Relaxed surfaces of Ge3As2P (C2/m)

Miller indices refer to the conventional cell with roughly a = 16.5 Å, b = 3.7 Å, c = 9.8 Å, beta = 106.2°. A slab's termination, or an adsorbate's site, needn't be the most stable one. Unless it was free, the lattice is the bulk crystal's, which may come from another functional.

A (20-1) slab (8 As, 12 Ge and 4 P atoms), relaxed in r2SCAN:
24
Lattice="3.7276 0 0 1.8638 10.9389 0 0 0 26.0853" pbc="T T F"
As 3.727 4.93 6.978
As 1.864 8.425 7.632
P 1.864 1.616 7.789
Ge 1.864 3.916 8.189
Ge 3.727 6.988 8.307
Ge 3.727 1.186 9.198
Ge 1.863 9.729 9.75
Ge 1.863 3.939 10.642
Ge 3.727 6.997 10.762
P 3.727 9.295 11.159
As 3.727 2.502 11.312
As 1.863 5.991 11.978
As 1.864 0.695 14.107
As 3.728 4.184 14.774
P 1.865 8.33 14.926
Ge 1.864 10.628 15.324
Ge 1.864 2.747 15.443
Ge 3.728 7.896 16.335
Ge 3.728 5.5 16.888
Ge 1.864 10.637 17.778
Ge 1.864 2.77 17.896
P 1.864 5.07 18.296
As 3.728 9.2 18.453
As 3.728 1.756 19.107
